Relaxed point defects in Hf5ZrN6 (C2/m)

Each is one defect in a periodic cell, named by the atoms that it adds and removes. Nearby atoms may have rearranged, and its site needn't be the most stable one. Unless it was free, the lattice is the bulk crystal's, which may come from another functional.

Ru in place of one Hf atom (Hf29N36RuZr6), relaxed in r2SCAN:
72
Lattice="0 9.6217 0 8.3328 -4.8108 -0.0039 3.697 0 -10.4764" pbc="T T T"
Hf 6.482 -1.563 -10.473
Hf 9.29 -3.178 -10.413
Hf 3.7 0.057 -10.38
Hf 3.687 3.222 -10.438
N 10.139 -1.492 -9.254
N 4.739 1.726 -9.278
N 10.107 4.716 -9.334
N 7.417 -0.001 -9.16
N 10.176 1.628 -9.182
N 7.394 3.214 -9.184
N 4.661 4.831 -9.175
N 7.395 6.441 -9.182
N 4.611 7.965 -9.181
Hf 8.399 -1.624 -7.863
Zr 5.474 0.049 -7.879
Hf 8.307 1.602 -7.885
Hf 5.499 3.186 -7.867
Zr 2.776 4.759 -7.86
Hf 2.78 8.002 -7.856
Zr 8.379 4.841 -7.846
Hf 5.578 6.426 -7.835
Ru 10.974 -3.908 -7.747
N 6.468 4.813 -6.56
N 9.158 -3.103 -6.458
N 6.496 -1.6 -6.539
N 9.228 0.013 -6.545
N 6.49 1.632 -6.534
N 9.257 3.132 -6.528
N 3.773 3.328 -6.484
N 3.716 6.437 -6.537
N 3.794 -0.111 -6.387
Hf 10.183 -4.782 -5.295
Hf 4.589 1.626 -5.312
Hf 1.881 3.209 -5.291
Hf 7.414 -0.006 -5.244
Hf 7.399 3.244 -5.24
Hf 4.672 4.856 -5.184
Hf 1.859 6.4 -5.223
Hf 7.382 6.396 -5.189
Hf 4.637 7.999 -5.185
N 5.591 0.018 -3.96
N 2.761 1.627 -3.967
N 8.309 1.644 -3.972
N 5.537 3.164 -3.959
N 2.808 4.807 -3.955
N 8.326 -1.618 -3.948
N 8.404 4.817 -3.94
N 5.553 6.486 -3.895
N 2.754 8.019 -3.948
Hf 3.706 3.224 -2.651
Hf 6.488 -1.587 -2.591
Zr 3.716 0.019 -2.608
Hf 0.929 1.623 -2.616
Hf 6.486 1.602 -2.637
Zr 0.929 4.841 -2.617
Zr 6.481 4.832 -2.626
Hf 3.707 6.414 -2.608
Hf 0.927 8.014 -2.615
N 4.65 1.676 -1.355
N 7.429 -3.178 -1.268
N 4.653 -1.645 -1.283
N 1.784 0.011 -1.292
N 7.384 0.006 -1.294
N 1.874 3.197 -1.3
N 7.435 3.212 -1.289
N 4.603 4.828 -1.283
N 1.883 6.46 -1.271
Hf 5.527 0.047 -0.064
Hf 2.819 1.597 -0.055
Hf 5.552 3.19 -0.05
Hf 8.333 1.601 -0.023
Hf 2.777 4.815 -0.009

Ru in place of one Zr atom (Hf30N36RuZr5), relaxed in r2SCAN:
72
Lattice="0 9.6217 0 8.3328 -4.8108 -0.0039 3.697 0 -10.4764" pbc="T T T"
Hf 6.481 1.6 -10.472
Hf 12.008 -1.584 -10.435
Hf 9.294 -0.029 -10.417
Hf 3.692 6.383 -10.412
N 10.067 1.715 -9.315
N 10.126 -1.743 -9.214
N 7.44 0.002 -9.177
N 4.614 1.615 -9.175
N 7.386 3.153 -9.176
N 4.744 4.726 -9.242
N 10.221 4.816 -9.169
N 7.374 6.446 -9.171
N 4.633 8.044 -9.196
Hf 8.367 -1.587 -7.859
Hf 2.776 1.66 -7.854
Zr 8.306 4.801 -7.887
Ru 2.86 5.521 -7.921
Hf 5.493 6.381 -7.865
Hf 2.774 8.051 -7.855
Zr 5.579 -0.003 -7.824
Hf 8.413 1.558 -7.848
Hf 5.512 3.227 -7.849
N 9.267 -3.201 -6.537
N 6.498 -1.659 -6.535
N 9.133 -0.094 -6.463
N 3.661 0.005 -6.545
N 6.511 1.638 -6.544
N 3.741 3.07 -6.49
N 9.261 3.218 -6.527
N 6.447 4.815 -6.537
N 3.81 6.521 -6.397
Hf 10.2 1.557 -5.328
Hf 1.867 3.219 -5.271
Hf 4.594 4.778 -5.298
Hf 4.64 -1.562 -5.195
Hf 1.868 -0.003 -5.218
Hf 7.372 0.007 -5.202
Hf 4.642 1.546 -5.185
Hf 7.398 3.197 -5.241
Hf 7.401 6.405 -5.236
N 2.747 1.639 -3.95
N 8.347 1.623 -3.952
N 5.538 3.187 -3.956
N 2.8 4.815 -3.966
N 8.355 4.8 -3.968
N 5.543 6.429 -3.956
N 2.748 7.954 -3.955
N 8.315 -1.643 -3.946
N 5.603 -0.032 -3.89
Hf 3.702 3.199 -2.654
Hf 6.484 -1.611 -2.584
Zr 3.702 0.003 -2.624
Hf 0.927 1.579 -2.617
Hf 6.472 1.587 -2.609
Zr 0.925 4.789 -2.62
Zr 6.483 4.812 -2.612
Hf 3.711 6.396 -2.634
Hf 0.927 8.031 -2.619
N 7.437 -3.167 -1.284
N 4.649 -1.624 -1.283
N 1.831 -0.008 -1.27
N 7.387 0.008 -1.275
N 4.642 1.618 -1.281
N 7.439 3.147 -1.288
N 1.867 3.172 -1.29
N 4.575 4.78 -1.344
N 1.843 6.435 -1.29
Hf 2.793 -1.61 -0.001
Hf 5.549 3.249 -0.048
Hf 2.807 4.821 -0.034
Hf 8.318 4.815 -0.019
Hf 5.54 6.357 -0.049

Ru in place of one N atom (Hf30N35RuZr6), relaxed in r2SCAN:
72
Lattice="0 9.6217 0 8.3328 -4.8108 -0.0039 3.697 0 -10.4764" pbc="T T T"
Hf 6.465 -1.572 -10.474
Hf 6.469 4.796 -10.477
N 10.117 -1.602 -9.196
N 7.479 -0.015 -9.184
N 10.167 1.633 -9.19
N 7.448 3.206 -9.194
N 10.158 4.783 -9.19
N 4.66 4.873 -9.183
N 7.387 6.445 -9.19
N 4.607 7.944 -9.191
Ru 4.64 1.584 -9.143
Hf 8.307 1.605 -7.855
Zr 2.787 4.796 -7.854
Hf 2.787 8.044 -7.858
Hf 10.975 -3.196 -7.774
Hf 8.337 -1.597 -7.848
Zr 5.616 -0.109 -7.762
Hf 5.612 3.334 -7.771
Zr 8.329 4.815 -7.843
Hf 5.545 6.417 -7.841
N 9.232 -3.179 -6.473
N 6.519 -1.663 -6.484
N 3.651 -0.023 -6.49
N 9.23 0.011 -6.536
N 6.53 1.637 -6.488
N 3.697 3.216 -6.473
N 9.277 3.177 -6.534
N 6.472 4.852 -6.483
N 3.71 6.443 -6.526
Hf 4.633 1.594 -5.28
Hf 7.403 -3.214 -5.206
Hf 4.621 -1.598 -5.222
Hf 7.415 0.003 -5.226
Hf 1.846 3.233 -5.217
Hf 7.416 3.222 -5.225
Hf 4.626 4.821 -5.222
Hf 1.854 6.407 -5.248
Hf 1.849 9.614 -5.216
N 5.583 0.005 -3.96
N 2.762 1.636 -3.951
N 8.328 1.63 -3.963
N 5.534 3.176 -3.969
N 8.324 -1.633 -3.931
N 2.809 4.82 -3.941
N 8.372 4.817 -3.932
N 5.532 6.444 -3.929
N 2.761 7.988 -3.946
Hf 6.476 -1.595 -2.632
Zr 3.711 -0.007 -2.639
Hf 0.926 1.599 -2.581
Hf 6.485 1.606 -2.649
Hf 3.714 3.221 -2.64
Hf 9.261 3.201 -2.64
Zr 0.929 4.818 -2.63
Zr 6.476 4.805 -2.629
Hf 3.702 6.415 -2.612
N 7.385 -3.169 -1.341
N 4.643 -1.635 -1.29
N 1.842 -0.035 -1.346
N 7.357 0.029 -1.336
N 4.688 1.63 -1.339
N 7.409 3.139 -1.334
N 1.892 3.213 -1.339
N 4.593 4.823 -1.293
N 1.879 6.445 -1.29
Hf 8.289 -1.505 -0.081
Hf 2.898 1.603 -0.105
Hf 8.27 4.712 -0.109
Hf 5.58 -3.219 -0.007
Hf 5.558 -0.005 -0.013
Hf 5.559 3.221 -0.021
Hf 0.015 6.399 -0.017
